Relaxed structures from a DFT study of the aqueous cleavage of the Si-Ge bond of SiH(GeH3)(SiH3)-GeH3 (a cluster model of SiGe) by water; 3 further explicit waters

They can include metastable forms and fragments. Learned potentials proposed many of the starting structures.

The reactants' complex (2 Ge, 18 H, 4 O and 2 Si atoms, singlet), relaxed in B3LYP-D4 in a continuum of water:
26
pbc="F F F"
Si 1.28 3.384 -0.082
Si 0.573 1.185 0.311
Ge -1.201 1.181 1.919
Ge 2.392 -0.127 1.141
O -2.774 -1.154 -0.707
O -1.148 -1.131 -2.926
O -0.84 -2.515 0.691
O 0.827 -2.417 -1.495
H 2.374 3.427 -1.089
H 1.788 3.979 1.183
H 0.159 4.23 -0.576
H 0.081 0.597 -0.963
H -0.96 2.266 2.99
H -2.561 1.465 1.244
H -1.298 -0.182 2.636
H 3.463 -0.36 0.055
H 3.062 0.601 2.326
H 1.9 -1.5 1.643
H -2.919 -0.278 -0.318
H -2.119 -1.596 -0.109
H -1.783 -1.06 -2.17
H -0.862 -0.22 -3.095
H -0.441 -2.004 1.411
H -0.163 -2.517 -0.03
H 0.996 -3.281 -1.899
H 0.173 -1.975 -2.092

The products' complex (2 Ge, 18 H, 4 O and 2 Si atoms, singlet), relaxed in B3LYP-D4 in a continuum of water:
26
pbc="F F F"
Si -1.267 -1.397 -2.556
Si -0.281 -2.127 -0.549
Ge -1.805 -1.908 1.29
Ge -1.179 2.192 0.891
O 2.555 2.207 0.453
O 1.132 -1.306 -0.224
O 1.756 0.104 2.057
O 1.869 0.731 -1.745
H -2.455 -2.246 -2.843
H -0.322 -1.509 -3.7
H -1.713 0.016 -2.452
H 0.051 -3.575 -0.682
H -2.727 -3.145 1.367
H -1.037 -1.803 2.626
H -2.703 -0.661 1.162
H -0.984 1.623 2.307
H -2.671 2.496 0.663
H -0.366 3.494 0.75
H 2.661 0.558 -2.276
H 1.419 -0.576 -0.849
H 1.926 2.937 0.562
H 2.263 1.522 1.105
H 1.481 -0.474 1.306
H 0.928 0.331 2.507
H 2.166 1.342 -1.021
H -0.697 1.174 -0.149

An intermediate (2 Ge, 18 H, 4 O and 2 Si atoms, singlet), relaxed in B3LYP-D4 in a continuum of water:
26
pbc="F F F"
Si 1.307 -3.021 0.773
Si 0.52 -0.829 0.66
Ge -1.851 -0.667 0.425
Ge 0.292 -1.593 -2.181
O -0.919 2.948 0.127
O 0.275 2.454 2.237
O 0.811 -0.138 2.247
O 0.375 2.21 -1.933
H 2.516 -3.231 -0.069
H 0.257 -3.978 0.331
H 1.695 -3.428 2.162
H 1.343 0.171 -0.058
H -2.482 -2.045 0.122
H -2.287 0.292 -0.709
H -2.535 -0.137 1.718
H -0.726 -2.511 -2.989
H -0.026 -0.239 -2.978
H 1.606 -1.97 -2.996
H -1.774 2.482 0.149
H -0.404 2.613 -0.706
H -0.381 2.716 1.034
H 1.115 2.938 2.279
H 0.391 -0.589 2.996
H 0.511 1.479 2.295
H 0.163 2.777 -2.692
H 0.207 1.294 -2.242

An intermediate (2 Ge, 18 H, 4 O and 2 Si atoms, singlet), relaxed in B3LYP-D4 in a continuum of water:
26
pbc="F F F"
Si 1.908 -2.267 1.795
Si -0.152 -1.521 0.956
Ge -0.786 0.595 1.891
Ge -2.881 -0.574 -1.954
O 1.262 0.683 -1.625
O 2.926 1.423 0.196
O 0.008 -1.4 -0.716
O -0.665 2.367 -1.562
H 2.992 -1.311 1.448
H 1.827 -2.372 3.276
H 2.26 -3.601 1.239
H -1.215 -2.515 1.268
H -1.005 0.472 3.415
H -2.092 1.118 1.256
H 0.307 1.66 1.658
H -4.191 -0.593 -1.045
H -3.63 -0.91 -3.321
H -2.918 1.018 -2.182
H 0.836 -0.182 -1.297
H 0.503 1.382 -1.611
H 3.519 0.694 0.442
H 2.391 1.584 0.992
H -0.885 -1.243 -1.19
H 1.945 0.967 -0.915
H -1.481 1.861 -1.769
H -0.785 2.661 -0.644

A reactant or product on its own (1 Ge, 8 H, 1 O and 2 Si atoms, singlet), relaxed in B3LYP-D4 in a continuum of water:
12
pbc="F F F"
O -0.87 0.251 2.01
Si 0.245 -0.109 0.812
Si 0.818 1.804 -0.434
Ge -0.546 -1.853 -0.632
H -1.74 0.58 1.734
H 1.436 -0.59 1.557
H 1.829 1.445 -1.465
H 1.385 2.869 0.438
H -0.383 2.35 -1.121
H -1.833 -1.417 -1.363
H -0.86 -3.142 0.16
H 0.521 -2.188 -1.696
